Relaxed structures from a DFT study of these cases:
- the reaction Al(Me2amd)* + F* + H(Me2amd)(g) → Al(Me2amd)2* + HF(g) (Me2amd = N,N'-dimethylacetamidinate) at a top Al atom (originally bonded to 4 F and 2 O) on amorphous AlOF
- the reaction Al(Me2amd)2* + F* → Al vacancy + AlF(Me2amd)2(g) (Me2amd = N,N'-dimethylacetamidinate) at a top Al atom (originally bonded to 4 F and 2 O) on amorphous AlOF
- the reaction Al* + 3 F* → Al vacancy + AlF3(g) at a top Al atom (originally bonded to 4 F and 2 O) on amorphous AlOF
- the reaction Al* + 3 F* + 2 H(Me2amd)(g) → Al vacancy + AlF(Me2amd)2(g) + 2 HF(g) (Me2amd = N,N'-dimethylacetamidinate) at a top Al atom (originally bonded to 4 F and 2 O) on amorphous AlOF
- the vacancy left by removing a top Al atom (originally bonded to 4 F and 2 O) and 3 F on amorphous AlOF
- a top Al atom (originally bonded to 4 F and 2 O) carrying 1 Me2amd (the surface has 1 F fewer; Me2amd = N,N'-dimethylacetamidinate) on amorphous AlOF
- a top Al atom (originally bonded to 4 F and 2 O) carrying 2 Me2amd (the surface has 2 F fewer; Me2amd = N,N'-dimethylacetamidinate) on amorphous AlOF

They can include metastable forms and reference structures, such as a clean host or a free molecule. Learned potentials proposed many of the starting structures, and made any amorphous part.

A slab (Al36C8F34H18N4O36), relaxed in r2SCAN+rVV10 with the first 50 atoms held:
136
Lattice="11.8 0 0 0 11.8 0 0 0 30" pbc="T T F"
F 10.697 7.894 6
F 9.956 0.698 6.312
F 0.081 10.541 6.388
F 7.578 2.884 6.626
F 10.168 3.12 6.922
Al 11.182 9.065 7.038
F 0.736 4.896 7.112
F 4.406 11.67 7.09
F 0.494 1.266 7.216
F 5.581 4.692 7.21
Al 8.903 1.732 7.39
Al 10.992 11.716 7.613
F 3.149 5.864 7.743
O 7.801 0.434 7.751
O 10.007 10.14 7.834
Al 11.315 3.894 7.93
F 7.989 8.231 7.868
F 2.638 10.022 7.952
Al 6.657 3.512 8.078
O 0.449 8.503 8.326
O 5.63 2.116 8.474
Al 1.987 4.706 8.517
Al 3.735 11.307 8.586
O 10.121 1.186 8.706
Al 4.669 5.369 8.722
Al 6.506 0.613 8.793
F 8.25 3.054 8.789
O 0.904 3.211 8.783
F 10.396 4.955 8.819
Al 1.187 1.349 8.881
O 0.516 11.398 8.9
O 2.969 1.115 9.017
O 3.532 3.892 8.958
O 5.281 7.063 9.12
Al 8.951 9.459 9.069
Al 6.886 7.761 9.151
Al 1.305 9.852 9.228
F 1.041 6.029 9.378
O 5.343 11.234 9.398
Al 4.187 2.355 9.492
O 6.14 4.533 9.494
Al 11.675 7.544 9.806
O 9.956 8.141 9.762
O 7.263 9.385 9.835
O 7.86 6.577 10.014
F 2.766 10.49 10.148
Al 9.255 0.782 10.188
F 3.42 5.972 10.242
F 9.342 10.8 10.253
O 7.462 0.971 10.381
F 0.816 1.407 10.601
O 0.767 8.864 10.701
Al 5.99 10.324 10.847
Al 6.951 5.281 10.932
Al 4.449 7.244 10.921
O 4.927 2.037 11.055
Al 9.259 7.069 11.054
O 4.989 8.903 11.116
O 10.962 6.385 11.157
O 10.157 1.207 11.546
Al 6.663 2.137 11.504
F 2.401 3.436 11.471
F 0.011 3.468 11.647
O 5.558 6.059 11.733
O 7.321 3.753 11.804
O 4.72 11.153 12.002
F 2.658 1.086 12.12
Al 1.138 2.117 12.138
F 7.336 10.436 12.118
Al 11.607 5.126 12.156
O 3.236 7.807 12.27
O 8.989 8.274 12.302
Al 0.586 9.389 12.359
Al 3.804 9.61 12.372
O 8.225 5.917 12.527
Al 4.488 1.031 12.572
O 10.866 10.23 12.72
Al 10.622 0.222 12.843
O 1.376 5.43 12.875
O 2.082 10.236 12.866
Al 2.792 4.184 13.045
F 10.211 4.533 13.044
Al 8.953 9.922 13.03
O 6.244 1.35 13.052
O 0.466 0.822 13.227
F 0.677 7.897 13.241
F 8.497 2.34 13.305
F 4.001 2.901 13.294
Al 8.338 4.182 13.345
Al 5.406 6.109 13.492
Al 2.321 6.871 13.464
Al 7.978 7.457 13.568
O 9.053 11.643 13.644
F 1.577 3.027 13.699
O 3.733 5.546 13.659
O 6.179 7.644 13.794
Al 1.885 11.678 13.887
F 4.611 9.576 14.012
Al 7.613 0.826 14.075
F 3.547 0.486 14.154
O 8.065 9.13 14.353
H 5.68 3.119 14.472
N 6.591 4.999 14.648
Al 6.295 9.326 14.67
F 6.595 11.183 14.674
F 2.34 7.318 15.07
C 5.806 3.875 15.234
H 10.316 5.396 15.162
N 9.126 3.671 15.266
N 8.183 6.583 15.304
F 1.375 11.304 15.418
H 11.235 3.927 15.462
H 4.816 4.197 15.563
C 7.25 5.743 15.643
N 7.911 1.681 15.737
C 10.299 4.449 15.688
H 9.793 7.761 15.914
C 8.868 2.599 16.014
H 6.335 3.423 16.063
F 6.036 9.016 16.292
C 8.903 7.316 16.353
H 6.323 0.68 16.659
H 10.29 4.673 16.756
H 8.285 8.123 16.75
C 7.351 0.952 16.891
H 10.762 2.439 17.001
H 7.883 0.022 17.114
C 6.853 5.594 17.078
H 5.817 5.283 17.173
H 9.209 6.651 17.16
C 9.704 2.363 17.254
H 7.475 4.843 17.576
H 6.98 6.544 17.591
H 9.532 1.374 17.662
H 7.334 1.572 17.789
H 9.513 3.098 18.04

A slab (Al36C8F34H18N4O36), relaxed in r2SCAN+rVV10 with the first 50 atoms held:
136
Lattice="11.8 0 0 0 11.8 0 0 0 30" pbc="T T F"
F 10.697 7.894 6
F 9.956 0.698 6.312
F 0.081 10.541 6.388
F 7.578 2.884 6.626
F 10.168 3.12 6.922
Al 11.182 9.065 7.038
F 0.736 4.896 7.112
F 4.406 11.67 7.09
F 0.494 1.266 7.216
F 5.581 4.692 7.21
Al 8.903 1.732 7.39
Al 10.992 11.716 7.613
F 3.149 5.864 7.743
O 7.801 0.434 7.751
O 10.007 10.14 7.834
Al 11.315 3.894 7.93
F 7.989 8.231 7.868
F 2.638 10.022 7.952
Al 6.657 3.512 8.078
O 0.449 8.503 8.326
O 5.63 2.116 8.474
Al 1.987 4.706 8.517
Al 3.735 11.307 8.586
O 10.121 1.186 8.706
Al 4.669 5.369 8.722
Al 6.506 0.613 8.793
F 8.25 3.054 8.789
O 0.904 3.211 8.783
F 10.396 4.955 8.819
Al 1.187 1.349 8.881
O 0.516 11.398 8.9
O 2.969 1.115 9.017
O 3.532 3.892 8.958
O 5.281 7.063 9.12
Al 8.951 9.459 9.069
Al 6.886 7.761 9.151
Al 1.305 9.852 9.228
F 1.041 6.029 9.378
O 5.343 11.234 9.398
Al 4.187 2.355 9.492
O 6.14 4.533 9.494
Al 11.675 7.544 9.806
O 9.956 8.141 9.762
O 7.263 9.385 9.835
O 7.86 6.577 10.014
F 2.766 10.49 10.148
Al 9.255 0.782 10.188
F 3.42 5.972 10.242
F 9.342 10.8 10.253
O 7.462 0.971 10.381
F 0.691 1.564 10.616
O 0.742 8.901 10.677
Al 5.985 10.313 10.838
Al 6.985 5.235 10.888
Al 4.497 7.215 10.918
O 4.904 2.019 11.053
Al 9.275 7.069 11.063
O 5.017 8.881 11.084
O 10.986 6.438 11.212
Al 6.642 2.073 11.524
F 2.205 3.449 11.512
O 10.03 1.264 11.615
O 5.614 5.999 11.728
O 7.36 3.689 11.761
O 4.678 11.124 11.964
F 7.312 10.391 12.121
F 2.541 1.087 12.175
Al 0.932 2.261 12.2
F 11.553 3.734 12.152
O 3.308 7.779 12.229
O 8.957 8.237 12.334
Al 0.578 9.435 12.324
Al 3.792 9.587 12.324
Al 4.431 0.988 12.548
Al 11.628 5.521 12.555
O 8.371 5.833 12.559
O 10.826 10.231 12.728
O 2.074 10.263 12.808
Al 10.532 0.22 12.871
O 1.539 5.49 12.908
O 6.189 1.232 13.026
Al 2.792 4.177 13.07
F 0.847 7.892 13.067
Al 8.884 9.888 13.053
O 0.363 0.87 13.209
F 3.963 2.872 13.221
Al 8.273 4.149 13.309
Al 5.507 5.98 13.49
Al 2.502 6.873 13.475
F 8.148 2.414 13.702
O 3.84 5.485 13.711
Al 8.057 7.378 13.67
O 8.952 11.617 13.659
F 1.58 3.052 13.793
O 6.244 7.508 13.813
Al 1.873 11.76 13.765
F 4.577 9.418 13.943
F 3.567 0.467 14.125
Al 7.424 0.635 14.189
H 5.652 3.085 14.161
N 10.856 6.057 14.229
H 10.782 8.157 14.318
O 8.052 9.066 14.403
H 10.039 1.897 14.454
N 9.909 3.986 14.454
N 6.766 4.791 14.601
F 6.414 10.979 14.595
Al 6.236 9.178 14.672
C 11.098 7.328 14.944
C 5.95 3.622 15.041
C 10.566 5.008 14.997
F 2.457 7.392 15.056
C 10.163 2.709 15.154
H 0.338 7.481 15.221
F 1.357 11.353 15.293
H 11.183 2.66 15.526
N 8.064 6.524 15.495
H 5.052 3.947 15.569
H 6.518 2.936 15.659
C 7.339 5.47 15.7
F 7.516 1.134 15.794
H 10.497 7.362 15.839
H 9.456 2.517 15.963
H 8.817 8.28 16.347
F 5.884 8.833 16.263
H 0.17 4.336 16.432
C 11.051 4.929 16.418
C 8.414 7.333 16.684
H 11.304 5.9 16.826
H 7.319 3.887 17.134
H 10.334 4.424 17.065
C 7.063 4.945 17.072
H 5.997 5.021 17.298
H 9.14 6.822 17.318
H 7.516 7.561 17.254
H 7.612 5.486 17.831

A slab (Al36C8F34H18N4O36), relaxed in r2SCAN+rVV10 with the first 50 atoms held:
136
Lattice="11.8 0 0 0 11.8 0 0 0 30" pbc="T T F"
F 10.697 7.894 6
F 9.956 0.698 6.312
F 0.081 10.541 6.388
F 7.578 2.884 6.626
F 10.168 3.12 6.922
Al 11.182 9.065 7.038
F 0.736 4.896 7.112
F 4.406 11.67 7.09
F 0.494 1.266 7.216
F 5.581 4.692 7.21
Al 8.903 1.732 7.39
Al 10.992 11.716 7.613
F 3.149 5.864 7.743
O 7.801 0.434 7.751
O 10.007 10.14 7.834
Al 11.315 3.894 7.93
F 7.989 8.231 7.868
F 2.638 10.022 7.952
Al 6.657 3.512 8.078
O 0.449 8.503 8.326
O 5.63 2.116 8.474
Al 1.987 4.706 8.517
Al 3.735 11.307 8.586
O 10.121 1.186 8.706
Al 4.669 5.369 8.722
Al 6.506 0.613 8.793
F 8.25 3.054 8.789
O 0.904 3.211 8.783
F 10.396 4.955 8.819
Al 1.187 1.349 8.881
O 0.516 11.398 8.9
O 2.969 1.115 9.017
O 3.532 3.892 8.958
O 5.281 7.063 9.12
Al 8.951 9.459 9.069
Al 6.886 7.761 9.151
Al 1.305 9.852 9.228
F 1.041 6.029 9.378
O 5.343 11.234 9.398
Al 4.187 2.355 9.492
O 6.14 4.533 9.494
Al 11.675 7.544 9.806
O 9.956 8.141 9.762
O 7.263 9.385 9.835
O 7.86 6.577 10.014
F 2.766 10.49 10.148
Al 9.255 0.782 10.188
F 3.42 5.972 10.242
F 9.342 10.8 10.253
O 7.462 0.971 10.381
F 0.737 1.449 10.62
O 0.718 8.927 10.685
Al 5.991 10.315 10.85
Al 6.913 5.293 10.894
Al 4.46 7.231 10.915
O 4.941 1.968 11.05
Al 9.287 7.091 11.056
O 5.029 8.884 11.124
O 11.03 6.515 11.235
F 2.418 3.333 11.428
Al 6.651 2.043 11.521
F 9.958 4.378 11.617
O 9.952 1.25 11.672
O 7.341 3.652 11.75
O 5.525 5.977 11.743
O 4.718 11.126 12.036
F 2.647 1.024 12.104
F 0.074 3.416 12.075
O 3.187 7.817 12.116
F 7.356 10.465 12.111
Al 1.177 2.076 12.192
Al 11.593 5.198 12.297
Al 0.528 9.417 12.343
Al 3.757 9.583 12.328
O 8.178 5.957 12.432
O 8.988 8.258 12.35
Al 4.464 1.014 12.59
O 1.521 5.452 12.649
Al 8.652 4.302 12.7
O 2.036 10.245 12.842
O 10.793 10.259 12.762
Al 10.531 0.24 12.921
Al 2.833 4.178 12.952
O 6.315 1.282 13.099
Al 8.903 9.886 13.081
F 4.113 2.891 13.198
F 0.685 7.918 13.181
O 0.422 0.807 13.262
Al 2.386 6.868 13.345
Al 5.41 5.99 13.534
Al 7.956 7.425 13.594
O 3.734 5.514 13.658
O 6.162 7.54 13.707
F 1.769 2.985 13.757
O 8.931 11.623 13.757
Al 1.847 11.638 13.917
F 4.419 9.319 13.976
F 3.506 0.487 14.162
N 11.119 5.153 14.214
Al 7.273 0.314 14.253
N 9.361 3.668 14.251
O 7.941 9.104 14.37
H 7.626 2.611 14.537
F 6.131 10.84 14.532
Al 6.111 9.06 14.677
H 5.233 3.31 14.797
C 10.462 4.164 14.802
H 0.316 6.889 14.848
N 6.352 5.073 14.929
F 2.527 7.502 14.887
C 8.593 2.722 15.021
H 9.095 1.761 15.114
H 1.199 5.406 15.228
C 0.208 5.86 15.151
N 8.18 6.497 15.266
F 1.333 11.247 15.438
C 5.571 3.991 15.567
C 7.242 5.698 15.745
H 9.88 7.64 15.66
F 7.199 0.826 15.845
H 8.381 3.069 16.032
H 10.729 2.504 16.122
C 10.931 3.572 16.101
H 4.69 4.377 16.09
H 11.581 5.884 16.15
H 0.197 3.722 16.236
C 9.071 7.169 16.214
H 6.17 3.411 16.266
F 5.88 8.658 16.274
H 8.549 7.956 16.764
H 9.512 6.466 16.924
H 10.413 4.013 16.958
C 7.142 5.512 17.234
H 6.158 5.167 17.528
H 7.878 4.796 17.611
H 7.326 6.467 17.721

A slab (Al36C8F34H18N4O36), relaxed in r2SCAN+rVV10 with the first 50 atoms held:
136
Lattice="11.8 0 0 0 11.8 0 0 0 30" pbc="T T F"
F 10.697 7.894 6
F 9.956 0.698 6.312
F 0.081 10.541 6.388
F 7.578 2.884 6.626
F 10.168 3.12 6.922
Al 11.182 9.065 7.038
F 0.736 4.896 7.112
F 4.406 11.67 7.09
F 0.494 1.266 7.216
F 5.581 4.692 7.21
Al 8.903 1.732 7.39
Al 10.992 11.716 7.613
F 3.149 5.864 7.743
O 7.801 0.434 7.751
O 10.007 10.14 7.834
Al 11.315 3.894 7.93
F 7.989 8.231 7.868
F 2.638 10.022 7.952
Al 6.657 3.512 8.078
O 0.449 8.503 8.326
O 5.63 2.116 8.474
Al 1.987 4.706 8.517
Al 3.735 11.307 8.586
O 10.121 1.186 8.706
Al 4.669 5.369 8.722
Al 6.506 0.613 8.793
F 8.25 3.054 8.789
O 0.904 3.211 8.783
F 10.396 4.955 8.819
Al 1.187 1.349 8.881
O 0.516 11.398 8.9
O 2.969 1.115 9.017
O 3.532 3.892 8.958
O 5.281 7.063 9.12
Al 8.951 9.459 9.069
Al 6.886 7.761 9.151
Al 1.305 9.852 9.228
F 1.041 6.029 9.378
O 5.343 11.234 9.398
Al 4.187 2.355 9.492
O 6.14 4.533 9.494
Al 11.675 7.544 9.806
O 9.956 8.141 9.762
O 7.263 9.385 9.835
O 7.86 6.577 10.014
F 2.766 10.49 10.148
Al 9.255 0.782 10.188
F 3.42 5.972 10.242
F 9.342 10.8 10.253
O 7.462 0.971 10.381
F 0.703 1.491 10.622
O 0.731 8.924 10.674
Al 5.978 10.308 10.843
Al 6.932 5.276 10.899
Al 4.47 7.214 10.925
O 4.933 1.975 11.052
Al 9.287 7.086 11.058
O 5.01 8.88 11.107
O 11.042 6.536 11.222
Al 6.649 2.042 11.517
F 2.342 3.343 11.477
F 9.932 4.404 11.543
O 9.943 1.227 11.686
O 5.539 5.963 11.731
O 7.366 3.636 11.768
O 4.706 11.118 12.029
F 2.614 1.021 12.109
F 7.316 10.431 12.118
Al 1.123 2.08 12.217
O 3.227 7.778 12.162
F 11.795 3.427 12.25
Al 11.559 5.249 12.322
Al 0.547 9.405 12.329
Al 3.752 9.569 12.32
O 8.967 8.222 12.372
O 8.173 5.942 12.473
Al 4.447 1.005 12.581
Al 8.691 4.293 12.724
O 1.482 5.41 12.765
O 2.047 10.236 12.829
O 10.799 10.208 12.756
Al 10.52 0.185 12.914
Al 2.801 4.133 13.024
O 6.316 1.243 13.07
F 0.792 7.898 13.119
Al 8.876 9.843 13.072
F 4.081 2.844 13.211
O 0.403 0.768 13.252
Al 2.398 6.825 13.375
Al 5.428 5.936 13.514
Al 7.935 7.393 13.646
O 3.754 5.465 13.659
O 6.128 7.506 13.738
O 8.914 11.544 13.724
F 1.755 2.921 13.814
Al 1.853 11.633 13.896
F 4.403 9.329 13.977
H 8.804 1.847 14.12
N 10.833 5.586 14.103
Al 7.265 0.278 14.219
F 3.514 0.462 14.154
N 9.589 3.697 14.227
H 5.843 3.018 14.366
O 7.896 9.09 14.369
H 10.839 7.649 14.479
F 6.119 10.848 14.621
Al 6.071 9.046 14.681
C 9.422 2.395 14.809
C 10.442 4.532 14.804
N 6.477 4.96 14.786
H 10.377 1.862 14.9
C 11.205 6.736 14.945
F 2.444 7.334 14.97
H 0.473 6.843 15.109
C 5.925 3.664 15.227
N 8.046 6.569 15.422
F 1.342 11.233 15.418
F 7.315 0.962 15.739
H 4.929 3.759 15.672
C 7.183 5.623 15.742
H 8.939 2.403 15.783
H 6.584 3.165 15.932
H 10.723 6.648 15.909
H 11.383 3.222 16.171
C 10.953 4.226 16.177
H 9.244 8.129 16.152
F 5.78 8.677 16.279
H 11.725 4.92 16.489
C 8.564 7.379 16.537
H 10.146 4.217 16.914
H 7.751 7.911 17.035
C 6.932 5.324 17.193
H 6.096 4.652 17.341
H 9.09 6.762 17.27
H 7.811 4.899 17.684
H 6.709 6.266 17.696

A slab (Al36C8F34H18N4O36), relaxed in r2SCAN+rVV10 with the first 50 atoms held:
136
Lattice="11.8 0 0 0 11.8 0 0 0 30" pbc="T T F"
F 10.697 7.894 6
F 9.956 0.698 6.312
F 0.081 10.541 6.388
F 7.578 2.884 6.626
F 10.168 3.12 6.922
Al 11.182 9.065 7.038
F 0.736 4.896 7.112
F 4.406 11.67 7.09
F 0.494 1.266 7.216
F 5.581 4.692 7.21
Al 8.903 1.732 7.39
Al 10.992 11.716 7.613
F 3.149 5.864 7.743
O 7.801 0.434 7.751
O 10.007 10.14 7.834
Al 11.315 3.894 7.93
F 7.989 8.231 7.868
F 2.638 10.022 7.952
Al 6.657 3.512 8.078
O 0.449 8.503 8.326
O 5.63 2.116 8.474
Al 1.987 4.706 8.517
Al 3.735 11.307 8.586
O 10.121 1.186 8.706
Al 4.669 5.369 8.722
Al 6.506 0.613 8.793
F 8.25 3.054 8.789
O 0.904 3.211 8.783
F 10.396 4.955 8.819
Al 1.187 1.349 8.881
O 0.516 11.398 8.9
O 2.969 1.115 9.017
O 3.532 3.892 8.958
O 5.281 7.063 9.12
Al 8.951 9.459 9.069
Al 6.886 7.761 9.151
Al 1.305 9.852 9.228
F 1.041 6.029 9.378
O 5.343 11.234 9.398
Al 4.187 2.355 9.492
O 6.14 4.533 9.494
Al 11.675 7.544 9.806
O 9.956 8.141 9.762
O 7.263 9.385 9.835
O 7.86 6.577 10.014
F 2.766 10.49 10.148
Al 9.255 0.782 10.188
F 3.42 5.972 10.242
F 9.342 10.8 10.253
O 7.462 0.971 10.381
F 0.761 1.473 10.613
O 0.739 8.901 10.699
Al 6.003 10.336 10.846
Al 6.955 5.293 10.898
Al 4.442 7.262 10.884
O 4.941 2.017 11.048
Al 9.273 7.07 11.065
O 5.014 8.913 11.106
O 10.959 6.409 11.284
Al 6.672 2.122 11.464
F 2.45 3.392 11.453
O 10.001 1.243 11.638
O 7.399 3.694 11.703
O 5.561 6.096 11.698
F 0.064 3.524 12.023
O 4.742 11.16 12.035
F 2.663 1.06 12.132
F 7.363 10.49 12.111
Al 1.165 2.159 12.156
O 3.219 7.826 12.182
O 9.011 8.29 12.315
Al 3.791 9.612 12.326
Al 0.571 9.416 12.362
O 8.132 5.991 12.458
Al 4.511 1.063 12.583
Al 11.488 5.276 12.59
F 9.887 4.334 12.698
O 10.84 10.272 12.75
O 1.488 5.442 12.808
O 2.087 10.259 12.85
Al 10.589 0.258 12.893
O 6.345 1.334 13.024
Al 2.864 4.2 13.004
Al 8.942 9.914 13.031
O 0.456 0.842 13.21
Al 8.196 4.334 13.188
F 0.704 7.933 13.236
F 4.171 2.947 13.266
Al 5.432 6.022 13.444
Al 2.366 6.884 13.406
Al 8.119 7.422 13.639
F 1.814 2.929 13.725
O 3.775 5.558 13.68
O 8.992 11.644 13.719
Al 1.915 11.727 13.841
H 10.373 2.513 13.884
F 6.472 4.695 13.948
F 4.641 9.341 13.92
Al 7.397 0.48 14.129
O 6.323 7.369 14.085
F 3.601 0.514 14.152
O 7.986 9.143 14.335
N 11.204 5.676 14.548
N 8.492 3.133 14.609
Al 6.232 9.116 14.734
F 6.344 11.008 14.678
C 9.841 2.566 14.831
H 0.698 4.065 14.866
F 2.449 7.453 14.983
N 9.129 6.71 15.115
H 9.8 1.58 15.293
C 0.462 5.004 15.343
C 10.423 6.412 15.34
F 1.433 11.368 15.388
H 10.42 3.22 15.487
H 1.376 5.589 15.465
C 7.593 2.774 15.587
N 7.313 1.507 15.736
H 7.273 4.798 16.178
H 7.342 7.037 16.176
H 0.094 4.754 16.338
C 8.411 7.138 16.341
F 5.914 9.021 16.365
C 7.005 3.799 16.498
H 0.317 7.087 16.47
H 5.921 3.701 16.579
C 11.046 6.962 16.609
H 8.587 8.181 16.605
H 5.443 1.271 16.696
H 10.613 7.935 16.828
C 6.5 1.05 16.867
H 6.6 11.773 16.969
H 8.675 6.504 17.187
H 7.415 3.639 17.502
H 10.884 6.333 17.487
H 6.815 1.528 17.795

A slab (Al36C8F34H18N4O36), relaxed in r2SCAN+rVV10 with the first 50 atoms held:
136
Lattice="11.8 0 0 0 11.8 0 0 0 30" pbc="T T F"
F 10.697 7.894 6
F 9.956 0.698 6.312
F 0.081 10.541 6.388
F 7.578 2.884 6.626
F 10.168 3.12 6.922
Al 11.182 9.065 7.038
F 0.736 4.896 7.112
F 4.406 11.67 7.09
F 0.494 1.266 7.216
F 5.581 4.692 7.21
Al 8.903 1.732 7.39
Al 10.992 11.716 7.613
F 3.149 5.864 7.743
O 7.801 0.434 7.751
O 10.007 10.14 7.834
Al 11.315 3.894 7.93
F 7.989 8.231 7.868
F 2.638 10.022 7.952
Al 6.657 3.512 8.078
O 0.449 8.503 8.326
O 5.63 2.116 8.474
Al 1.987 4.706 8.517
Al 3.735 11.307 8.586
O 10.121 1.186 8.706
Al 4.669 5.369 8.722
Al 6.506 0.613 8.793
F 8.25 3.054 8.789
O 0.904 3.211 8.783
F 10.396 4.955 8.819
Al 1.187 1.349 8.881
O 0.516 11.398 8.9
O 2.969 1.115 9.017
O 3.532 3.892 8.958
O 5.281 7.063 9.12
Al 8.951 9.459 9.069
Al 6.886 7.761 9.151
Al 1.305 9.852 9.228
F 1.041 6.029 9.378
O 5.343 11.234 9.398
Al 4.187 2.355 9.492
O 6.14 4.533 9.494
Al 11.675 7.544 9.806
O 9.956 8.141 9.762
O 7.263 9.385 9.835
O 7.86 6.577 10.014
F 2.766 10.49 10.148
Al 9.255 0.782 10.188
F 3.42 5.972 10.242
F 9.342 10.8 10.253
O 7.462 0.971 10.381
F 0.761 1.474 10.613
O 0.739 8.901 10.699
Al 6.003 10.336 10.846
Al 6.955 5.293 10.898
Al 4.442 7.262 10.883
O 4.941 2.017 11.048
Al 9.273 7.07 11.065
O 5.013 8.914 11.105
O 10.958 6.409 11.284
Al 6.673 2.122 11.465
F 2.449 3.392 11.454
O 10.002 1.243 11.638
O 7.4 3.695 11.705
O 5.56 6.097 11.697
F 0.062 3.525 12.024
O 4.742 11.161 12.035
F 2.663 1.06 12.134
F 7.362 10.489 12.112
Al 1.163 2.16 12.157
O 3.219 7.826 12.182
O 9.012 8.29 12.316
Al 3.79 9.613 12.326
Al 0.572 9.416 12.362
O 8.131 5.992 12.457
Al 4.511 1.064 12.584
Al 11.487 5.277 12.591
F 9.886 4.337 12.703
O 1.487 5.443 12.808
O 2.088 10.259 12.849
O 10.841 10.271 12.75
Al 10.589 0.257 12.892
O 6.346 1.334 13.025
Al 2.863 4.2 13.004
Al 8.942 9.913 13.032
O 0.456 0.842 13.21
Al 8.193 4.338 13.19
F 0.704 7.933 13.236
F 4.17 2.947 13.266
Al 5.43 6.025 13.442
Al 2.366 6.885 13.406
Al 8.118 7.422 13.638
F 1.813 2.93 13.725
O 3.774 5.559 13.679
O 8.992 11.643 13.717
Al 1.916 11.728 13.84
H 10.352 2.492 13.863
F 6.47 4.697 13.945
F 4.639 9.341 13.92
Al 7.397 0.477 14.13
O 6.322 7.37 14.083
F 3.602 0.515 14.153
O 7.986 9.143 14.335
N 11.204 5.678 14.55
N 8.49 3.14 14.616
Al 6.232 9.116 14.734
F 6.342 11.006 14.677
C 9.837 2.561 14.819
H 0.706 4.072 14.868
F 2.45 7.456 14.982
N 9.125 6.705 15.114
H 9.794 1.582 15.295
C 0.464 5.01 15.345
C 10.42 6.41 15.341
F 1.434 11.368 15.387
H 10.433 3.219 15.455
H 1.375 5.599 15.47
C 7.588 2.773 15.586
N 7.321 1.502 15.738
H 7.248 4.793 16.178
H 7.335 7.025 16.171
H 0.096 4.756 16.339
C 8.403 7.128 16.339
F 5.914 9.02 16.365
H 5.891 3.691 16.541
C 6.977 3.793 16.487
H 0.309 7.089 16.476
C 11.038 6.96 16.612
H 8.577 8.171 16.608
H 5.449 1.262 16.699
H 10.601 7.932 16.831
C 6.507 1.042 16.867
H 6.608 11.764 16.967
H 8.666 6.491 17.184
H 7.363 3.629 17.499
H 10.876 6.33 17.489
H 6.822 1.517 17.796

A slab (Al36C8F34H18N4O36), relaxed in r2SCAN+rVV10 with the first 50 atoms held:
136
Lattice="11.8 0 0 0 11.8 0 0 0 30" pbc="T T F"
F 10.697 7.894 6
F 9.956 0.698 6.312
F 0.081 10.541 6.388
F 7.578 2.884 6.626
F 10.168 3.12 6.922
Al 11.182 9.065 7.038
F 0.736 4.896 7.112
F 4.406 11.67 7.09
F 0.494 1.266 7.216
F 5.581 4.692 7.21
Al 8.903 1.732 7.39
Al 10.992 11.716 7.613
F 3.149 5.864 7.743
O 7.801 0.434 7.751
O 10.007 10.14 7.834
Al 11.315 3.894 7.93
F 7.989 8.231 7.868
F 2.638 10.022 7.952
Al 6.657 3.512 8.078
O 0.449 8.503 8.326
O 5.63 2.116 8.474
Al 1.987 4.706 8.517
Al 3.735 11.307 8.586
O 10.121 1.186 8.706
Al 4.669 5.369 8.722
Al 6.506 0.613 8.793
F 8.25 3.054 8.789
O 0.904 3.211 8.783
F 10.396 4.955 8.819
Al 1.187 1.349 8.881
O 0.516 11.398 8.9
O 2.969 1.115 9.017
O 3.532 3.892 8.958
O 5.281 7.063 9.12
Al 8.951 9.459 9.069
Al 6.886 7.761 9.151
Al 1.305 9.852 9.228
F 1.041 6.029 9.378
O 5.343 11.234 9.398
Al 4.187 2.355 9.492
O 6.14 4.533 9.494
Al 11.675 7.544 9.806
O 9.956 8.141 9.762
O 7.263 9.385 9.835
O 7.86 6.577 10.014
F 2.766 10.49 10.148
Al 9.255 0.782 10.188
F 3.42 5.972 10.242
F 9.342 10.8 10.253
O 7.462 0.971 10.381
F 0.763 1.476 10.613
O 0.74 8.899 10.699
Al 6.004 10.337 10.846
Al 6.955 5.294 10.9
Al 4.44 7.265 10.878
O 4.943 2.019 11.052
Al 9.272 7.07 11.064
O 5.012 8.916 11.104
O 10.955 6.407 11.288
Al 6.676 2.123 11.47
F 2.44 3.394 11.457
O 10.005 1.239 11.635
O 7.403 3.696 11.717
O 5.555 6.097 11.691
F 0.048 3.529 12.026
O 4.744 11.163 12.035
F 2.659 1.063 12.144
F 7.36 10.484 12.114
Al 1.152 2.165 12.159
O 3.219 7.827 12.178
O 9.014 8.29 12.316
Al 3.791 9.614 12.325
O 8.122 6 12.446
Al 0.575 9.416 12.361
Al 4.514 1.065 12.588
Al 11.483 5.281 12.599
F 9.878 4.352 12.736
O 10.844 10.267 12.749
O 1.482 5.445 12.811
O 2.089 10.262 12.846
Al 10.591 0.251 12.891
O 6.355 1.334 13.033
Al 2.858 4.202 13.006
Al 8.946 9.909 13.034
O 0.453 0.843 13.209
Al 8.18 4.362 13.207
F 0.706 7.933 13.235
F 4.165 2.95 13.27
Al 5.417 6.037 13.434
Al 2.363 6.889 13.404
Al 8.112 7.425 13.633
F 1.802 2.936 13.728
O 3.767 5.562 13.68
O 8.995 11.635 13.712
H 10.214 2.376 13.76
Al 1.919 11.734 13.834
F 6.459 4.714 13.936
F 4.634 9.344 13.92
Al 7.4 0.459 14.136
O 6.314 7.38 14.069
F 3.608 0.514 14.156
O 7.988 9.141 14.339
N 11.208 5.691 14.561
N 8.479 3.185 14.659
Al 6.229 9.115 14.733
F 6.334 10.999 14.677
C 9.811 2.548 14.756
H 0.758 4.127 14.884
F 2.464 7.476 14.974
N 9.099 6.672 15.102
H 9.778 1.623 15.326
H 10.497 3.236 15.252
C 10.399 6.403 15.345
C 0.481 5.053 15.364
F 1.431 11.372 15.378
H 1.371 5.67 15.502
C 7.568 2.762 15.582
N 7.372 1.472 15.747
H 7.289 6.942 16.138
H 7.106 4.761 16.182
C 8.353 7.058 16.324
H 5.755 3.609 16.366
C 6.837 3.745 16.434
H 0.108 4.78 16.352
F 5.916 9.011 16.364
H 0.256 7.114 16.507
C 10.986 6.959 16.627
H 8.503 8.098 16.617
H 5.516 1.214 16.748
H 10.523 7.918 16.848
C 6.578 0.99 16.882
H 6.68 11.71 16.959
H 8.615 6.409 17.16
H 7.113 3.562 17.477
H 10.829 6.318 17.497
H 6.917 1.442 17.815
